Relaxed structures: P4/mbm Mo3B2(100) on P63/mmc YCuO2(11-22)

4 cells of Mo3B2(100) on 1 of YCuO2(11-22), with [001] along [1-100]; the film is strained by −1.2% and −3.0% in the plane and +1.5% along its normal. The learned potential PET-MAD placed the film on the substrate, for up to three pairs of terminations. DFT then relaxed up to 6 Å on each side of the interface, with the rest of the substrate held and the rest of the film rigid, and the same atoms of each slab alone.

The interface (32 B, 22 Cu, 48 Mo, 44 O and 22 Y atoms), relaxed in r2SCAN+rVV10:
168
Lattice="6.0948 0 0 0 11.8803 0 0 0 44.8" pbc="T T F"
O 0.979 6.693 7.182
Cu 1.133 8.359 7.765
O 1.173 10.129 8.156
Y 5.937 5.588 8.413
Y 3.039 11.124 8.494
O 4.909 0.304 8.797
O 3.962 6.238 8.767
Cu 3.879 7.962 9.206
Cu 4.952 2.003 9.343
O 5.035 3.776 9.699
O 4.029 9.686 9.724
Y 6.091 10.678 9.93
Y 3.103 4.872 10.16
O 1.004 5.669 10.32
O 2.049 11.663 10.344
Cu 1.038 7.432 10.829
Cu 2.096 1.5 10.894
O 2.066 3.236 11.384
O 1.016 9.149 11.407
Y 0.016 4.115 11.688
Y 3.045 10.121 11.742
O 5.08 11.089 12.02
O 4.107 5.165 12.054
Cu 5.071 0.938 12.547
Cu 4.087 6.889 12.586
O 5.079 2.67 13.09
O 4.063 8.61 13.09
Y 3.047 3.648 13.393
Y 0 9.588 13.393
O 1.016 4.626 13.697
O 2.032 10.566 13.697
Cu 2.032 0.417 14.234
Cu 1.016 6.357 14.234
O 2.032 2.148 14.771
O 1.016 8.089 14.771
Y 0 3.127 15.074
Y 3.047 9.067 15.074
O 4.063 4.105 15.377
O 5.079 10.045 15.377
Cu 4.063 5.836 15.914
Cu 5.079 11.776 15.914
O 5.079 1.627 16.451
O 4.063 7.568 16.451
Y 3.047 2.606 16.754
Y 0 8.546 16.754
O 1.016 3.584 17.058
O 2.032 9.524 17.058
Cu 1.016 5.315 17.595
Cu 2.032 11.255 17.595
O 2.032 1.106 18.132
O 1.016 7.046 18.132
Y 0 2.085 18.435
Y 3.047 8.025 18.435
O 4.063 3.063 18.738
O 5.079 9.003 18.738
Cu 4.063 4.794 19.275
Cu 5.079 10.734 19.275
O 5.079 0.585 19.812
O 4.063 6.525 19.812
Y 3.047 1.563 20.115
Y 0 7.503 20.115
O 2.042 8.481 20.447
O 1.007 2.532 20.451
Cu 0.936 4.267 20.993
Cu 2.123 10.21 21.004
O 2.135 0.075 21.524
O 0.927 6.009 21.514
Y 0.04 0.914 21.753
Y 3.016 6.872 21.768
O 4.155 2.021 22.057
O 5.013 7.95 22.09
Cu 4.208 3.736 22.558
Cu 4.941 9.668 22.592
O 4.139 5.429 23.147
O 4.98 11.383 23.155
Y 3.118 0.732 23.557
Y 6.037 6.569 23.595
O 0.941 1.332 23.763
O 2.105 7.261 23.781
Cu 2.122 9.014 24.121
Cu 0.94 3.076 24.193
O 0.954 4.839 24.334
O 2.112 10.807 24.273
Y 2.913 5.44 24.997
Y 0.101 11.449 25
O 4.568 1.32 25.57
O 4.581 7.124 25.602
Cu 2.971 10.789 26.023
Mo 3.049 2.44 26.74
Mo 6.045 2.442 26.715
Mo 3.039 8.242 26.729
Mo 6.011 8.312 26.746
B 4.579 10.01 27.018
B 1.504 4.021 27.131
B 4.51 4.09 27.072
B 1.443 9.889 27.098
Mo 4.529 0.439 27.548
Mo 1.482 0.449 27.615
Mo 1.485 6.341 27.623
Mo 4.561 6.312 27.593
B 1.492 2.728 28.39
B 4.543 2.743 28.375
B 1.48 8.653 28.384
B 4.52 8.684 28.363
Mo 6.064 4.446 28.748
Mo 3 10.379 28.735
Mo 6.053 10.405 28.733
Mo 3.006 4.453 28.78
Mo 3.006 1.416 29.595
Mo 6.046 1.429 29.614
Mo 3.014 7.354 29.606
Mo 6.056 7.37 29.607
B 1.484 5.692 30.049
B 4.533 5.696 30.042
B 1.482 11.63 30.031
B 4.525 11.635 30.025
Mo 1.485 3.385 30.719
Mo 4.529 3.382 30.699
Mo 1.484 9.336 30.704
Mo 4.532 9.329 30.685
B 1.486 1.094 31.361
B 4.527 1.09 31.365
B 1.482 7.038 31.366
B 4.532 7.035 31.369
Mo 3.008 5.322 31.792
Mo 6.052 5.325 31.778
Mo 3.009 11.263 31.776
Mo 6.05 11.266 31.772
Mo 3.007 2.369 32.694
Mo 6.054 2.369 32.694
Mo 3.007 8.309 32.694
Mo 6.054 8.309 32.694
B 1.482 4.068 33.087
B 4.53 4.068 33.087
B 1.482 10.008 33.087
B 4.53 10.008 33.087
Mo 1.481 0.418 33.721
Mo 4.529 0.418 33.721
Mo 1.481 6.358 33.721
Mo 4.529 6.358 33.721
B 1.481 2.732 34.423
B 4.529 2.732 34.423
B 1.481 8.672 34.423
B 4.529 8.672 34.423
Mo 3.007 4.39 34.859
Mo 6.054 4.39 34.859
Mo 3.007 10.33 34.859
Mo 6.054 10.33 34.859
Mo 3.005 1.483 35.664
Mo 6.053 1.483 35.664
Mo 3.005 7.423 35.664
Mo 6.053 7.423 35.664
B 1.482 5.686 36.052
B 4.529 5.686 36.052
B 1.482 11.626 36.052
B 4.529 11.626 36.052
Mo 1.483 3.387 36.905
Mo 4.531 3.387 36.905
Mo 1.483 9.328 36.905
Mo 4.531 9.328 36.905
B 1.481 1.064 37.284
B 4.528 1.064 37.284
B 1.481 7.005 37.284
B 4.528 7.005 37.284
Mo 3.006 5.455 37.659
Mo 6.054 5.455 37.659
Mo 3.006 11.395 37.659
Mo 6.054 11.395 37.659

The strained slab of P4/mbm Mo3B2(100) alone (32 B and 48 Mo atoms), relaxed in r2SCAN+rVV10:
80
Lattice="6.0948 0 0 0 11.8803 0 0 0 24" pbc="T T F"
Mo 3.017 2.404 6.58
Mo 6.065 2.404 6.58
Mo 3.017 8.344 6.58
Mo 6.065 8.344 6.58
B 1.494 3.997 6.924
B 4.541 3.997 6.924
B 1.494 9.937 6.924
B 4.541 9.937 6.924
Mo 1.494 0.352 7.28
Mo 4.541 0.352 7.28
Mo 1.494 6.292 7.28
Mo 4.541 6.292 7.28
B 1.494 2.691 8.174
B 4.541 2.691 8.174
B 1.494 8.631 8.174
B 4.541 8.631 8.174
Mo 3.017 4.444 8.574
Mo 6.065 4.444 8.574
Mo 3.017 10.385 8.574
Mo 6.065 10.385 8.574
Mo 3.017 1.376 9.348
Mo 6.065 1.376 9.348
Mo 3.017 7.316 9.348
Mo 6.065 7.316 9.348
B 1.493 5.662 9.812
B 4.541 5.662 9.812
B 1.493 11.602 9.812
B 4.541 11.602 9.812
Mo 1.494 3.346 10.483
Mo 4.541 3.346 10.483
Mo 1.494 9.286 10.483
Mo 4.541 9.286 10.483
B 1.494 1.057 11.133
B 4.541 1.057 11.133
B 1.494 6.997 11.133
B 4.541 6.997 11.133
Mo 3.017 5.292 11.564
Mo 6.064 5.292 11.564
Mo 3.017 11.232 11.564
Mo 6.064 11.232 11.564
Mo 3.018 2.33 12.466
Mo 6.066 2.33 12.466
Mo 3.018 8.27 12.466
Mo 6.066 8.27 12.466
B 1.494 4.029 12.86
B 4.541 4.029 12.86
B 1.494 9.969 12.86
B 4.541 9.969 12.86
Mo 1.493 0.379 13.494
Mo 4.54 0.379 13.494
Mo 1.493 6.319 13.494
Mo 4.54 6.319 13.494
B 1.493 2.693 14.196
B 4.54 2.693 14.196
B 1.493 8.633 14.196
B 4.54 8.633 14.196
Mo 3.018 4.352 14.632
Mo 6.066 4.352 14.632
Mo 3.018 10.292 14.632
Mo 6.066 10.292 14.632
Mo 3.017 1.444 15.437
Mo 6.064 1.444 15.437
Mo 3.017 7.385 15.437
Mo 6.064 7.385 15.437
B 1.493 5.647 15.825
B 4.541 5.647 15.825
B 1.493 11.588 15.825
B 4.541 11.588 15.825
Mo 1.495 3.349 16.678
Mo 4.542 3.349 16.678
Mo 1.495 9.289 16.678
Mo 4.542 9.289 16.678
B 1.492 1.026 17.057
B 4.54 1.026 17.057
B 1.492 6.966 17.057
B 4.54 6.966 17.057
Mo 3.018 5.416 17.431
Mo 6.065 5.416 17.431
Mo 3.018 11.357 17.431
Mo 6.065 11.357 17.431

The interface (32 B, 22 Cu, 48 Mo, 44 O and 22 Y atoms), relaxed in r2SCAN+rVV10:
168
Lattice="6.0948 0 0 0 11.8803 0 0 0 44.8" pbc="T T F"
O 0.979 6.693 7.094
Cu 1.133 8.359 7.676
O 1.173 10.129 8.067
Y 5.937 5.588 8.325
Y 3.039 11.124 8.405
O 4.909 0.304 8.708
O 3.962 6.238 8.678
Cu 3.879 7.962 9.118
Cu 4.952 2.003 9.254
O 5.035 3.776 9.61
O 4.029 9.686 9.636
Y 6.091 10.678 9.841
Y 3.103 4.872 10.071
O 1.004 5.669 10.232
O 2.049 11.663 10.255
Cu 1.038 7.432 10.741
Cu 2.096 1.5 10.805
O 2.066 3.236 11.296
O 1.016 9.149 11.318
Y 0.016 4.115 11.6
Y 3.045 10.121 11.654
O 5.08 11.089 11.931
O 4.107 5.165 11.966
Cu 5.071 0.938 12.458
Cu 4.087 6.889 12.498
O 5.079 2.67 13.002
O 4.063 8.61 13.002
Y 3.047 3.648 13.305
Y 0 9.588 13.305
O 1.016 4.626 13.608
O 2.032 10.566 13.608
Cu 2.032 0.417 14.145
Cu 1.016 6.357 14.145
O 2.032 2.148 14.682
O 1.016 8.089 14.682
Y 0 3.127 14.985
Y 3.047 9.067 14.985
O 4.063 4.105 15.289
O 5.079 10.045 15.289
Cu 4.063 5.836 15.825
Cu 5.079 11.776 15.825
O 5.079 1.627 16.362
O 4.063 7.568 16.362
Y 3.047 2.606 16.666
Y 0 8.546 16.666
O 1.016 3.584 16.969
O 2.032 9.524 16.969
Cu 1.016 5.315 17.506
Cu 2.032 11.255 17.506
O 2.032 1.106 18.043
O 1.016 7.046 18.043
Y 0 2.085 18.346
Y 3.047 8.025 18.346
O 4.063 3.063 18.65
O 5.079 9.003 18.65
Cu 4.063 4.794 19.186
Cu 5.079 10.734 19.186
O 5.079 0.585 19.723
O 4.063 6.525 19.723
Y 3.047 1.563 20.027
Y 0 7.503 20.027
O 1.042 2.546 20.276
O 2.003 8.497 20.282
Cu 1.023 4.273 20.763
Cu 2.026 10.223 20.788
O 2.072 0.024 21.399
O 0.973 5.958 21.36
Y 0.042 1.085 21.659
Y 2.993 7.016 21.658
O 4.079 1.957 22.094
O 5.058 7.898 22.122
Cu 3.966 3.706 22.53
Cu 5.151 9.622 22.668
O 3.936 5.466 22.976
O 5.182 11.421 22.989
Y 3.087 0.299 23.439
Y 6.051 6.144 23.396
O 1.237 1.642 23.485
O 1.778 7.52 23.475
O 1.257 4.854 24.699
O 1.767 10.856 24.721
Y 0.103 0.363 24.86
Y 2.917 6.24 24.853
Cu 1.397 8.701 24.944
Cu 1.584 2.788 24.98
Cu 4.763 8.767 24.965
O 4.933 6.183 25.55
O 4.203 0.309 25.587
B 3.11 8.72 26.372
B 6.065 2.784 26.472
B 3.06 2.9 26.475
B 0.039 8.829 26.494
Mo 4.638 4.439 26.739
Mo 1.479 4.491 26.777
Mo 1.591 10.463 26.759
Mo 4.512 10.481 26.788
Mo 4.518 1.425 27.466
Mo 4.642 7.35 27.5
Mo 1.519 1.511 27.586
Mo 1.56 7.441 27.566
B 3.053 5.716 27.935
B 0.025 11.671 27.942
B 0.054 5.738 28.021
B 3.011 11.688 28.033
Mo 3.078 9.357 28.634
Mo 3.075 3.445 28.685
Mo 6.082 3.428 28.674
Mo 0.011 9.383 28.674
B 6.077 1.132 29.275
B 3.065 1.151 29.311
B 0.017 7.089 29.308
B 3.085 7.072 29.268
Mo 1.548 5.396 29.74
Mo 4.588 5.386 29.732
Mo 1.526 11.339 29.74
Mo 4.579 11.323 29.74
Mo 1.534 2.396 30.644
Mo 1.539 8.342 30.637
Mo 4.584 8.345 30.645
Mo 4.583 2.397 30.654
B 0.02 4.109 31.02
B 3.057 4.106 31.028
B 0.016 10.046 31.024
B 3.055 10.048 31.014
Mo 0.013 0.475 31.714
Mo 3.06 0.475 31.714
Mo 0.013 6.415 31.714
Mo 3.06 6.415 31.714
B 0.013 2.767 32.398
B 3.06 2.767 32.398
B 0.013 8.707 32.398
B 3.06 8.707 32.398
Mo 1.537 4.469 32.752
Mo 4.585 4.469 32.752
Mo 1.537 10.409 32.752
Mo 4.585 10.409 32.752
Mo 1.535 1.498 33.695
Mo 4.583 1.498 33.695
Mo 1.535 7.438 33.695
Mo 4.583 7.438 33.695
B 0.012 5.743 34.047
B 3.06 5.743 34.047
B 0.012 11.683 34.047
B 3.06 11.683 34.047
Mo 0.011 3.453 34.748
Mo 3.059 3.453 34.748
Mo 0.011 9.393 34.748
Mo 3.059 9.393 34.748
B 0.011 1.216 35.487
B 3.058 1.216 35.487
B 0.011 7.156 35.487
B 3.058 7.156 35.487
Mo 1.536 5.44 35.816
Mo 4.583 5.44 35.816
Mo 1.536 11.381 35.816
Mo 4.583 11.381 35.816
Mo 1.538 2.462 36.713
Mo 4.585 2.462 36.713
Mo 1.538 8.402 36.713
Mo 4.585 8.402 36.713
B 0.01 4.173 37.014
B 3.058 4.173 37.014
B 0.01 10.114 37.014
B 3.058 10.114 37.014
Mo 0.008 0.361 37.724
Mo 3.056 0.361 37.724
Mo 0.008 6.301 37.724
Mo 3.056 6.301 37.724

The strained slab of P4/mbm Mo3B2(100) alone (32 B and 48 Mo atoms), relaxed in r2SCAN+rVV10:
80
Lattice="6.0948 0 0 0 11.8803 0 0 0 25.6" pbc="T T F"
B 0.01 2.805 7.153
B 3.057 2.805 7.153
B 0.01 8.745 7.153
B 3.057 8.745 7.153
Mo 1.534 4.386 7.502
Mo 4.581 4.386 7.502
Mo 1.534 10.326 7.502
Mo 4.581 10.326 7.502
Mo 1.534 1.47 8.225
Mo 4.581 1.47 8.225
Mo 1.534 7.41 8.225
Mo 4.581 7.41 8.225
B 0.01 5.732 8.61
B 3.057 5.732 8.61
B 0.01 11.672 8.61
B 3.057 11.672 8.61
Mo 0.01 3.433 9.356
Mo 3.057 3.433 9.356
Mo 0.01 9.373 9.356
Mo 3.057 9.373 9.356
B 0.01 1.113 9.96
B 3.057 1.113 9.96
B 0.01 7.053 9.96
B 3.057 7.053 9.96
Mo 1.534 5.376 10.425
Mo 4.581 5.375 10.425
Mo 1.534 11.316 10.425
Mo 4.581 11.316 10.425
Mo 1.534 2.361 11.325
Mo 4.581 2.361 11.325
Mo 1.534 8.301 11.325
Mo 4.581 8.301 11.325
B 0.01 4.082 11.699
B 3.058 4.082 11.699
B 0.01 10.022 11.699
B 3.058 10.022 11.699
Mo 0.01 0.448 12.392
Mo 3.057 0.448 12.392
Mo 0.01 6.388 12.392
Mo 3.057 6.388 12.392
B 0.01 2.741 13.075
B 3.057 2.741 13.075
B 0.01 8.681 13.075
B 3.057 8.681 13.075
Mo 1.534 4.442 13.43
Mo 4.582 4.442 13.43
Mo 1.534 10.382 13.43
Mo 4.582 10.382 13.43
Mo 1.532 1.471 14.373
Mo 4.58 1.471 14.373
Mo 1.532 7.412 14.373
Mo 4.58 7.412 14.373
B 0.009 5.716 14.725
B 3.057 5.716 14.725
B 0.009 11.656 14.725
B 3.057 11.656 14.725
Mo 0.009 3.426 15.426
Mo 3.056 3.426 15.426
Mo 0.009 9.366 15.426
Mo 3.056 9.366 15.426
B 0.008 1.189 16.165
B 3.056 1.189 16.165
B 0.008 7.129 16.165
B 3.056 7.129 16.165
Mo 1.533 5.414 16.494
Mo 4.58 5.414 16.494
Mo 1.533 11.354 16.494
Mo 4.58 11.354 16.494
Mo 1.535 2.435 17.391
Mo 4.582 2.435 17.391
Mo 1.535 8.376 17.391
Mo 4.582 8.376 17.391
B 0.007 4.147 17.692
B 3.055 4.147 17.692
B 0.007 10.087 17.692
B 3.055 10.087 17.692
Mo 0.005 0.335 18.402
Mo 3.053 0.335 18.402
Mo 0.005 6.275 18.402
Mo 3.053 6.275 18.402

The interface (32 B, 22 Cu, 48 Mo, 44 O and 22 Y atoms), relaxed in r2SCAN+rVV10:
168
Lattice="6.0948 0 0 0 11.8803 0 0 0 44.8" pbc="T T F"
O 0.979 6.693 7.023
Cu 1.133 8.359 7.605
O 1.173 10.129 7.996
Y 5.937 5.588 8.254
Y 3.039 11.124 8.334
O 4.909 0.304 8.637
O 3.962 6.238 8.607
Cu 3.879 7.962 9.047
Cu 4.952 2.003 9.183
O 5.035 3.776 9.539
O 4.029 9.686 9.565
Y 6.091 10.678 9.77
Y 3.103 4.872 10
O 1.004 5.669 10.161
O 2.049 11.663 10.184
Cu 2.096 1.5 10.734
Cu 1.038 7.432 10.669
O 2.066 3.236 11.225
O 1.016 9.149 11.247
Y 0.016 4.115 11.529
Y 3.045 10.121 11.583
O 4.107 5.165 11.895
O 5.08 11.089 11.86
Cu 5.071 0.938 12.387
Cu 4.087 6.889 12.427
O 5.079 2.67 12.93
O 4.063 8.61 12.93
Y 3.047 3.648 13.234
Y 0 9.588 13.234
O 1.016 4.626 13.537
O 2.032 10.566 13.537
Cu 2.032 0.417 14.074
Cu 1.016 6.357 14.074
O 2.032 2.148 14.611
O 1.016 8.089 14.611
Y 0 3.127 14.914
Y 3.047 9.067 14.914
O 4.063 4.105 15.218
O 5.079 10.045 15.218
Cu 4.063 5.836 15.754
Cu 5.079 11.776 15.754
O 5.079 1.627 16.291
O 4.063 7.568 16.291
Y 3.047 2.606 16.595
Y 0 8.546 16.595
O 1.016 3.584 16.898
O 2.032 9.524 16.898
Cu 1.016 5.315 17.435
Cu 2.032 11.255 17.435
O 2.032 1.106 17.972
O 1.016 7.046 17.972
Y 0 2.085 18.275
Y 3.047 8.025 18.275
O 4.063 3.063 18.578
O 5.079 9.003 18.578
Cu 4.063 4.794 19.115
Cu 5.079 10.734 19.115
O 5.079 0.585 19.652
O 4.063 6.525 19.652
Y 3.047 1.563 19.956
Y 0 7.503 19.956
O 1.015 2.532 20.267
O 2.029 8.518 20.251
Cu 1.027 4.278 20.751
Cu 2.043 10.244 20.83
O 1.004 6.012 21.296
O 2.071 0.103 21.398
Y 0.038 0.965 21.587
Y 3.027 6.947 21.566
O 4.13 1.839 21.934
O 5.038 7.833 21.919
Cu 4.021 3.546 22.42
Cu 5.121 9.555 22.427
O 3.769 5.274 22.757
O 5.233 11.303 22.905
Y 5.864 6.04 23.243
Y 3.234 0.431 23.437
O 2.226 10.395 23.804
O 0.922 4.312 23.867
Cu 1.811 8.653 23.907
O 1.279 1.123 24.405
O 1.425 6.983 24.44
O 4.334 6.84 24.694
Cu 5.721 3.279 24.782
Y 2.714 5.097 24.818
Y 0.309 11.046 24.813
Cu 3.545 9.695 25.222
O 4.305 0.022 25.471
Mo 1.418 1.684 26.286
Mo 1.207 7.626 26.424
Mo 4.518 7.568 26.382
Mo 4.278 1.971 26.452
B 4.299 11.472 26.877
B 1.337 5.486 27.227
B 1.315 11.469 27.209
B 4.331 5.472 27.333
Mo 5.887 3.728 27.527
Mo 2.832 3.723 27.63
Mo 2.813 9.635 27.618
Mo 5.854 9.644 27.564
Mo 2.82 0.798 28.429
Mo 5.871 0.819 28.385
Mo 2.833 6.761 28.413
Mo 5.885 6.724 28.45
B 1.291 2.483 28.782
B 4.372 2.496 28.799
B 1.29 8.444 28.799
B 4.353 8.43 28.8
Mo 4.35 10.73 29.45
Mo 1.301 4.801 29.503
Mo 4.359 4.797 29.527
Mo 1.291 10.748 29.464
B 4.359 1.147 30.16
B 1.297 1.165 30.166
B 1.31 7.104 30.195
B 4.35 7.105 30.198
Mo 2.827 2.838 30.544
Mo 5.876 2.844 30.546
Mo 2.83 8.797 30.558
Mo 5.873 8.804 30.566
Mo 2.827 5.818 31.482
Mo 5.881 5.822 31.49
Mo 2.828 11.762 31.473
Mo 5.876 11.766 31.464
B 4.351 10.074 31.845
B 1.305 4.115 31.856
B 4.353 4.119 31.86
B 1.306 10.075 31.857
Mo 1.305 1.826 32.544
Mo 4.352 1.826 32.544
Mo 1.305 7.766 32.544
Mo 4.352 7.766 32.544
B 1.305 5.474 33.228
B 4.352 5.474 33.228
B 1.305 11.414 33.228
B 4.352 11.414 33.228
Mo 2.829 3.755 33.575
Mo 5.877 3.755 33.575
Mo 2.829 9.695 33.575
Mo 5.877 9.695 33.575
Mo 2.829 0.835 34.501
Mo 5.877 0.835 34.501
Mo 2.829 6.775 34.501
Mo 5.877 6.775 34.501
B 1.305 2.529 34.98
B 4.353 2.529 34.98
B 1.305 8.469 34.98
B 4.353 8.469 34.98
Mo 1.302 4.819 35.55
Mo 4.349 4.819 35.55
Mo 1.302 10.759 35.55
Mo 4.349 10.759 35.55
B 1.305 1.16 36.283
B 4.352 1.16 36.283
B 1.305 7.1 36.283
B 4.352 7.1 36.283
Mo 2.829 2.837 36.727
Mo 5.876 2.837 36.727
Mo 2.829 8.777 36.727
Mo 5.876 8.777 36.727
Mo 2.828 5.784 37.433
Mo 5.875 5.784 37.433
Mo 2.828 11.724 37.433
Mo 5.875 11.724 37.433
B 1.304 4.201 37.727
B 4.351 4.201 37.727
B 1.304 10.142 37.727
B 4.351 10.142 37.727

The strained slab of P4/mbm Mo3B2(100) alone (32 B and 48 Mo atoms), relaxed in r2SCAN+rVV10:
80
Lattice="6.0948 0 0 0 11.8803 0 0 0 25.6" pbc="T T F"
Mo 1.359 1.711 7.166
Mo 4.407 1.711 7.166
Mo 1.359 7.651 7.166
Mo 4.407 7.651 7.166
B 1.36 5.499 7.913
B 4.407 5.499 7.913
B 1.36 11.439 7.913
B 4.407 11.439 7.913
Mo 2.883 3.731 8.229
Mo 5.931 3.732 8.229
Mo 2.883 9.671 8.229
Mo 5.931 9.672 8.229
Mo 2.884 0.805 9.099
Mo 5.931 0.805 9.099
Mo 2.884 6.745 9.099
Mo 5.931 6.745 9.099
B 1.36 2.504 9.45
B 4.407 2.504 9.45
B 1.36 8.444 9.45
B 4.407 8.444 9.45
Mo 1.36 4.788 10.158
Mo 4.407 4.788 10.158
Mo 1.36 10.728 10.158
Mo 4.407 10.728 10.158
B 1.359 1.141 10.864
B 4.407 1.141 10.864
B 1.359 7.081 10.864
B 4.407 7.081 10.864
Mo 2.883 2.828 11.214
Mo 5.931 2.828 11.214
Mo 2.883 8.768 11.214
Mo 5.931 8.768 11.214
Mo 2.883 5.807 12.154
Mo 5.931 5.807 12.154
Mo 2.883 11.747 12.154
Mo 5.931 11.747 12.154
B 1.36 4.109 12.528
B 4.407 4.109 12.528
B 1.36 10.049 12.528
B 4.407 10.049 12.528
Mo 1.359 1.816 13.216
Mo 4.407 1.816 13.216
Mo 1.359 7.756 13.216
Mo 4.407 7.756 13.216
B 1.359 5.463 13.901
B 4.407 5.463 13.901
B 1.359 11.404 13.901
B 4.407 11.404 13.901
Mo 2.884 3.744 14.248
Mo 5.931 3.744 14.248
Mo 2.884 9.684 14.248
Mo 5.931 9.684 14.248
Mo 2.884 0.824 15.173
Mo 5.931 0.824 15.173
Mo 2.884 6.765 15.173
Mo 5.931 6.765 15.173
B 1.36 2.519 15.652
B 4.407 2.519 15.652
B 1.36 8.459 15.652
B 4.407 8.459 15.652
Mo 1.356 4.809 16.223
Mo 4.403 4.809 16.223
Mo 1.356 10.749 16.223
Mo 4.403 10.749 16.223
B 1.359 1.15 16.955
B 4.407 1.15 16.955
B 1.359 7.09 16.955
B 4.407 7.09 16.955
Mo 2.884 2.827 17.4
Mo 5.931 2.827 17.4
Mo 2.884 8.767 17.4
Mo 5.931 8.767 17.4
Mo 2.882 5.774 18.105
Mo 5.93 5.774 18.105
Mo 2.882 11.714 18.105
Mo 5.93 11.714 18.105
B 1.359 4.191 18.399
B 4.406 4.191 18.399
B 1.359 10.131 18.399
B 4.406 10.131 18.399
